Relaxed structures: Pbcn CaB2O4(001) on Fd-3m ZnGa2O4(110)

2 cells of CaB2O4(001) on 2 of ZnGa2O4(110), with [010] along [001]; the film is strained by +1.3% and −2.7% in the plane and +0.0% along its normal. The learned potential PET-MAD placed the film on the substrate, for up to three pairs of terminations. DFT then relaxed up to 6 Å on each side of the interface, with the rest of the substrate held and the rest of the film rigid, and the same atoms of each slab alone.

The interface (48 B, 24 Ca, 56 Ga, 208 O and 28 Zn atoms), relaxed in r2SCAN+rVV10:
364
Lattice="0 8.3223 0 -11.7696 0 0 0 0 51.84" pbc="T T F"
O -8.817 4.869 6.535
O -2.932 4.869 6.535
O -8.826 1.288 6.916
O -2.941 1.288 6.916
Ga -8.823 3.179 6.958
Ga -2.938 3.179 6.958
Zn -8.826 6.181 7.929
Zn -2.941 6.181 7.929
O -10.342 7.407 8.239
O -7.31 7.407 8.24
O -4.457 7.407 8.239
O -1.426 7.407 8.24
Ga -10.165 0.915 8.317
Ga -7.488 0.913 8.32
Ga -4.28 0.915 8.317
Ga -1.603 0.913 8.32
O -10.219 2.928 8.285
O -7.433 2.924 8.29
O -4.334 2.928 8.285
O -1.549 2.924 8.29
Zn -5.885 3.943 8.542
Zn -0.001 3.943 8.542
O -11.768 0.962 9.424
O -5.883 0.962 9.424
Ga -11.768 7.223 9.497
Ga -5.883 7.223 9.497
O -8.827 1.165 9.689
O -2.942 1.165 9.689
Ga -8.828 3.124 9.771
Ga -2.943 3.124 9.771
O -8.828 5.07 9.8
O -2.943 5.07 9.8
O -5.884 5.299 9.813
O 0 5.299 9.813
Zn -5.885 2.032 11.135
Zn 0 2.032 11.135
O -10.459 7.183 11.137
O -7.195 7.184 11.138
O -4.575 7.183 11.137
O -1.311 7.184 11.138
O -10.193 3.222 11.171
O -7.462 3.221 11.172
O -4.309 3.222 11.171
O -1.577 3.221 11.172
Ga -10.284 5.237 11.153
Ga -7.37 5.237 11.152
Ga -4.4 5.237 11.153
Ga -1.485 5.237 11.152
Zn -8.827 8.228 11.211
Zn -2.942 8.228 11.211
O -8.827 5.106 12.482
O -2.942 5.106 12.482
O -5.885 5.296 12.482
O 0 5.296 12.482
Ga -8.827 3.121 12.616
Ga -2.942 3.121 12.616
Ga -5.885 7.282 12.616
Ga 0 7.282 12.616
O -5.885 0.945 12.75
O 0 0.945 12.75
O -8.827 1.135 12.75
O -2.942 1.135 12.75
Ga -10.298 1.04 14.087
Ga -7.356 1.04 14.087
Ga -4.414 1.04 14.087
Ga -1.471 1.04 14.087
O -10.164 3.026 14.087
O -7.49 3.026 14.087
O -4.279 3.026 14.087
O -1.605 3.026 14.087
Zn -5.885 4.161 14.087
Zn 0 4.161 14.087
Zn -8.827 6.242 14.087
Zn -2.942 6.242 14.087
O -10.433 7.377 14.087
O -7.222 7.377 14.087
O -4.548 7.377 14.087
O -1.337 7.377 14.087
O -5.885 0.945 15.424
O 0 0.945 15.424
O -8.827 1.135 15.424
O -2.942 1.135 15.424
Ga -8.827 3.121 15.558
Ga -2.942 3.121 15.558
Ga -5.885 7.282 15.558
Ga 0 7.282 15.558
O -8.827 5.106 15.693
O -2.942 5.106 15.693
O -5.885 5.296 15.693
O 0 5.296 15.693
Zn -8.827 0 17.029
Zn -2.942 0 17.029
Zn -5.885 2.081 17.029
Zn 0 2.081 17.029
O -10.164 3.216 17.029
O -7.49 3.216 17.029
O -4.279 3.216 17.029
O -1.605 3.216 17.029
Ga -10.298 5.202 17.029
Ga -7.356 5.202 17.029
Ga -4.414 5.202 17.029
Ga -1.471 5.202 17.029
O -10.433 7.187 17.029
O -7.222 7.187 17.029
O -4.548 7.187 17.029
O -1.337 7.187 17.029
O -8.827 5.106 18.366
O -2.942 5.106 18.366
O -5.885 5.296 18.366
O 0 5.296 18.366
Ga -8.827 3.121 18.501
Ga -2.942 3.121 18.501
Ga -5.885 7.282 18.501
Ga 0 7.282 18.501
O -5.885 0.945 18.635
O 0 0.945 18.635
O -8.827 1.135 18.635
O -2.942 1.135 18.635
Ga -10.298 1.04 19.972
Ga -7.356 1.04 19.972
Ga -4.414 1.04 19.972
Ga -1.471 1.04 19.972
O -10.164 3.026 19.972
O -7.49 3.026 19.972
O -4.279 3.026 19.972
O -1.605 3.026 19.972
Zn -5.885 4.161 19.972
Zn 0 4.161 19.972
Zn -8.827 6.242 19.972
Zn -2.942 6.242 19.972
O -10.433 7.377 19.972
O -7.222 7.377 19.972
O -4.548 7.377 19.972
O -1.337 7.377 19.972
O -5.885 0.945 21.309
O 0 0.945 21.309
O -8.827 1.135 21.309
O -2.942 1.135 21.309
Ga -8.827 3.121 21.443
Ga -2.942 3.121 21.443
Ga -5.885 7.282 21.443
Ga 0 7.282 21.443
O -8.827 5.106 21.577
O -2.942 5.106 21.577
O -5.885 5.296 21.577
O 0 5.296 21.577
O -10.208 3.221 22.85
Zn -2.921 8.209 22.818
Zn -5.873 2.083 22.898
O -7.49 3.209 22.887
O -4.286 3.226 22.856
O -1.57 3.229 22.893
Ga -10.31 5.231 22.906
Ga -7.358 5.205 22.901
Ga -4.41 5.226 22.91
Ga -1.47 5.227 22.924
O -7.233 7.17 22.929
O -4.573 7.174 22.905
O -1.298 7.165 22.921
Zn -8.849 8.28 22.895
Zn -0.013 2.015 22.955
O -10.453 7.182 22.95
Ga -8.885 3.101 24.23
O -8.819 5.074 24.247
O -2.822 1.123 24.35
Ga -2.912 3.096 24.276
O -2.956 5.065 24.258
O -11.762 5.283 24.288
O -5.913 5.288 24.275
O -5.937 0.916 24.492
O -8.878 1.183 24.477
Ga -5.975 7.227 24.504
O -0.003 0.956 24.638
Ga -11.759 7.226 24.584
Ga -4.298 0.856 25.526
O -4.375 2.782 25.555
Ga -7.454 1.04 25.713
O -10.157 3.065 25.71
Ga -1.546 0.902 25.83
O -7.265 2.981 25.817
Zn -0.007 4.141 25.845
O -1.48 7.33 25.808
O -4.575 7.386 25.767
Ga -10.297 1.004 25.948
O -1.654 3.046 25.905
Zn -5.643 4.217 25.856
Zn -8.773 6.274 25.855
O -10.325 7.431 25.895
O -7.306 7.538 25.895
Zn -3.081 6.199 25.957
Ga -8.718 3.409 26.909
Ga -3.188 3.082 27.037
O -3.154 1.124 27.07
O -4.069 4.748 27.141
O -0.043 1.06 27.303
O -8.905 1.536 27.321
O -8.486 5.091 27.453
O -11.215 4.788 27.685
B -0.555 0.378 28.344
B -0.31 4.442 28.624
O -0.349 7.368 28.626
B -1.491 6.572 28.829
O -2.751 6.92 28.751
O -2.67 2.995 28.886
Ca -9.788 6.343 28.951
B -1.482 2.428 29.098
O -0.298 3.131 29.124
O -1.219 5.259 29.217
Ca -3.902 0.426 29.285
O -1.355 1.057 29.251
Ca -3.963 4.897 29.429
Ca -9.824 2.365 29.487
O -6.527 0.789 29.648
O -7.462 2.9 29.656
B -6.295 2.151 29.832
O -7.527 7.023 29.763
B -7.694 0.077 29.871
B -7.671 4.238 29.978
B -6.349 6.351 30.044
O -5.065 2.562 30.101
O -6.506 4.971 30.063
O -8.923 0.487 30.193
O -8.947 4.568 30.231
O -5.128 6.832 30.271
O -10.908 6.557 31.262
O -2.965 0.353 31.455
O -10.891 2.42 31.528
O -2.974 4.544 31.518
B -0.343 7.003 31.599
B -1.714 0.757 31.662
B -1.722 4.944 31.719
O -0.526 0.049 31.796
O -1.538 2.131 31.845
B -0.359 2.849 31.752
O -1.517 6.31 31.846
O -0.558 4.212 31.924
Ca -4.021 2.592 32.324
Ca -9.887 0.447 32.378
Ca -9.915 4.706 32.371
Ca -4.012 6.778 32.386
O -7.454 0.077 32.902
O -6.465 2.165 32.872
O -7.484 4.242 33.003
O -6.463 6.319 33.026
B -6.28 0.798 33.053
B -7.644 2.862 33.094
B -6.294 4.942 33.134
B -7.639 7.037 33.106
O -5.052 0.376 33.309
O -8.86 2.402 33.333
O -5.062 4.499 33.324
O -8.885 6.625 33.312
O -10.928 0.534 34.463
O -2.999 2.6 34.46
O -10.928 4.695 34.463
O -2.999 6.761 34.46
B -0.394 0.101 34.665
B -1.759 2.178 34.661
B -0.394 4.263 34.665
B -1.759 6.339 34.661
O -1.577 0.807 34.795
O -0.582 2.893 34.796
O -1.577 4.968 34.795
O -0.582 7.054 34.796
Ca -4.016 0.38 35.411
Ca -9.899 2.459 35.42
Ca -4.016 4.542 35.411
Ca -9.899 6.62 35.42
O -6.466 0.813 36.036
O -7.462 2.889 36.034
O -6.466 4.974 36.036
O -7.462 7.05 36.034
B -7.644 0.098 36.173
B -6.279 2.182 36.166
B -7.644 4.259 36.173
B -6.279 6.343 36.166
O -8.883 0.519 36.374
O -5.044 2.616 36.367
O -8.883 4.681 36.374
O -5.044 6.777 36.367
O -2.997 0.368 37.511
O -10.929 2.459 37.511
O -2.997 4.529 37.511
O -10.929 6.62 37.511
B -1.761 0.8 37.711
B -0.399 2.886 37.708
B -1.761 4.961 37.711
B -0.399 7.047 37.708
O -0.577 0.095 37.845
O -1.575 2.17 37.842
O -0.577 4.256 37.845
O -1.575 6.331 37.842
Ca -9.91 0.524 38.468
Ca -4.024 2.606 38.466
Ca -9.91 4.685 38.468
Ca -4.024 6.767 38.466
O -7.461 0.088 39.09
O -6.463 2.175 39.085
O -7.461 4.25 39.09
O -6.463 6.336 39.085
B -6.283 0.804 39.219
B -7.646 2.879 39.219
B -6.283 4.965 39.219
B -7.646 7.041 39.219
O -5.044 0.379 39.419
O -8.882 2.447 39.421
O -5.044 4.54 39.419
O -8.882 6.609 39.421
O -10.928 0.534 40.565
O -2.999 2.6 40.562
O -10.928 4.695 40.565
O -2.999 6.761 40.562
B -0.399 0.094 40.722
B -1.755 2.172 40.721
B -0.399 4.255 40.722
B -1.755 6.333 40.721
O -1.578 0.801 40.832
O -0.576 2.883 40.819
O -1.578 4.962 40.832
O -0.576 7.044 40.819
Ca -3.988 0.391 41.516
Ca -9.936 2.474 41.521
Ca -3.988 4.552 41.516
Ca -9.936 6.635 41.521
O -6.465 0.812 42.113
O -7.462 2.892 42.117
O -6.465 4.973 42.113
O -7.462 7.053 42.117
B -7.641 0.1 42.25
B -6.285 2.181 42.247
B -7.641 4.261 42.25
B -6.285 6.342 42.247
O -8.881 0.529 42.457
O -5.046 2.61 42.451
O -8.881 4.69 42.457
O -5.046 6.771 42.451
O -2.885 0.338 43.563
O -11.05 2.418 43.558
O -2.885 4.499 43.563
O -11.05 6.579 43.558
B -1.726 0.785 44.015
B -0.439 2.866 44.014
B -1.726 4.946 44.015
B -0.439 7.027 44.014
O -0.567 0.065 44.298
O -1.596 2.146 44.295
O -0.567 4.226 44.298
O -1.596 6.307 44.295
Ca -9.815 0.584 44.531
Ca -4.119 2.665 44.529
Ca -9.815 4.745 44.531
Ca -4.119 6.827 44.529
O -7.461 0.2 45.273
O -5.007 0.494 45.297
B -6.264 0.903 45.303
O -6.475 2.28 45.253
O -8.929 2.575 45.294
B -7.671 2.983 45.302
O -7.461 4.361 45.273
O -5.007 4.655 45.297
B -6.264 5.064 45.303
O -6.475 6.441 45.253
O -8.929 6.736 45.294
B -7.671 7.145 45.302

The strained slab of Pbcn CaB2O4(001) alone (48 B, 24 Ca and 96 O atoms), relaxed in r2SCAN+rVV10:
168
Lattice="0 8.3223 0 -11.7696 0 0 0 0 30.24" pbc="T T F"
O -10.893 0.403 6.756
O -1.577 0.693 6.81
B -1.786 2.072 6.77
O -3.041 2.483 6.757
O -0.588 2.774 6.817
B -0.38 4.153 6.77
O -10.894 4.563 6.757
O -1.578 4.855 6.81
B -1.785 6.234 6.767
O -3.041 6.644 6.755
O -0.587 6.936 6.812
B -0.38 8.314 6.767
Ca -3.927 0.307 7.526
Ca -10.007 2.388 7.528
Ca -3.928 4.47 7.527
Ca -10.006 6.55 7.527
O -6.45 0.837 7.757
O -7.485 2.917 7.759
O -6.452 4.997 7.751
O -7.482 7.078 7.752
B -7.609 0.117 8.042
B -6.325 2.199 8.044
B -7.61 4.28 8.042
B -6.324 6.359 8.039
O -8.764 0.566 8.503
O -5.17 2.649 8.505
O -8.764 4.731 8.504
O -5.17 6.807 8.502
O -2.996 0.35 9.599
O -10.935 2.432 9.601
O -2.996 4.512 9.599
O -10.935 6.593 9.6
B -1.759 0.782 9.817
B -0.403 2.863 9.818
B -1.759 4.943 9.817
B -0.403 7.024 9.817
O -0.58 0.071 9.957
O -1.581 2.152 9.955
O -0.581 4.232 9.957
O -1.582 6.313 9.954
Ca -9.874 0.5 10.554
Ca -4.056 2.579 10.551
Ca -9.874 4.661 10.553
Ca -4.057 6.739 10.551
O -7.467 0.092 11.244
O -6.462 2.172 11.25
O -7.467 4.253 11.245
O -6.463 6.334 11.248
B -6.284 0.799 11.347
B -7.646 2.88 11.348
B -6.284 4.961 11.347
B -7.646 7.042 11.348
O -5.039 0.367 11.496
O -8.891 2.449 11.499
O -5.039 4.528 11.496
O -8.891 6.61 11.498
O -10.93 0.521 12.644
O -3.001 2.587 12.641
O -10.93 4.682 12.644
O -3.001 6.748 12.641
B -0.396 0.088 12.845
B -1.761 2.164 12.842
B -0.396 4.249 12.845
B -1.761 6.325 12.842
O -1.579 0.794 12.976
O -0.584 2.88 12.976
O -1.579 4.955 12.976
O -0.584 7.041 12.976
Ca -4.018 0.367 13.591
Ca -9.901 2.446 13.6
Ca -4.018 4.528 13.591
Ca -9.901 6.607 13.6
O -6.468 0.799 14.217
O -7.464 2.875 14.214
O -6.468 4.96 14.217
O -7.464 7.036 14.214
B -6.281 2.169 14.346
B -6.281 6.33 14.346
B -7.646 0.084 14.353
B -7.646 4.245 14.353
O -5.046 2.602 14.547
O -5.046 6.763 14.547
O -8.885 0.506 14.554
O -8.885 4.667 14.554
O -2.999 0.355 15.691
O -10.931 2.446 15.692
O -2.999 4.516 15.691
O -10.931 6.607 15.692
B -1.763 0.786 15.891
B -0.401 2.872 15.889
B -1.763 4.947 15.891
B -0.401 7.033 15.889
O -0.579 0.082 16.025
O -1.577 2.156 16.022
O -0.579 4.243 16.025
O -1.577 6.317 16.022
Ca -9.912 0.51 16.648
Ca -4.026 2.592 16.646
Ca -9.912 4.672 16.648
Ca -4.026 6.753 16.646
O -7.463 0.075 17.27
O -6.465 2.161 17.265
O -7.463 4.236 17.27
O -6.465 6.322 17.265
B -6.285 0.79 17.4
B -7.648 2.866 17.399
B -6.285 4.952 17.4
B -7.648 7.027 17.399
O -5.046 0.366 17.599
O -8.884 2.434 17.601
O -5.046 4.527 17.599
O -8.884 6.595 17.601
O -10.93 0.521 18.745
O -3.001 2.587 18.742
O -10.93 4.682 18.745
O -3.001 6.748 18.742
B -0.401 0.08 18.902
B -1.757 2.158 18.901
B -0.401 4.241 18.902
B -1.757 6.32 18.901
O -1.58 0.788 19.012
O -0.578 2.87 18.999
O -1.58 4.949 19.012
O -0.578 7.031 18.999
Ca -3.99 0.377 19.696
Ca -9.938 2.46 19.702
Ca -3.99 4.538 19.696
Ca -9.938 6.622 19.702
O -6.467 0.798 20.293
O -7.464 2.878 20.297
O -6.467 4.959 20.293
O -7.464 7.04 20.297
B -7.643 0.087 20.43
B -6.287 2.167 20.427
B -7.643 4.248 20.43
B -6.287 6.328 20.427
O -8.883 0.515 20.637
O -5.048 2.597 20.632
O -8.883 4.676 20.637
O -5.048 6.758 20.632
O -2.887 0.324 21.743
O -11.052 2.405 21.739
O -2.887 4.485 21.743
O -11.052 6.566 21.739
B -1.728 0.771 22.196
B -0.441 2.853 22.194
B -1.728 4.932 22.196
B -0.441 7.014 22.194
O -0.569 0.051 22.479
O -1.598 2.132 22.475
O -0.569 4.212 22.479
O -1.598 6.293 22.475
Ca -9.817 0.571 22.712
Ca -4.12 2.652 22.71
Ca -9.817 4.732 22.712
Ca -4.12 6.813 22.71
O -6.477 2.266 23.434
O -6.477 6.428 23.434
O -7.463 0.186 23.453
O -5.009 0.48 23.478
B -6.266 0.889 23.483
O -8.931 2.562 23.474
B -7.673 2.97 23.482
O -7.463 4.347 23.453
O -5.009 4.642 23.478
B -6.266 5.05 23.483
O -8.931 6.723 23.474
B -7.673 7.131 23.482
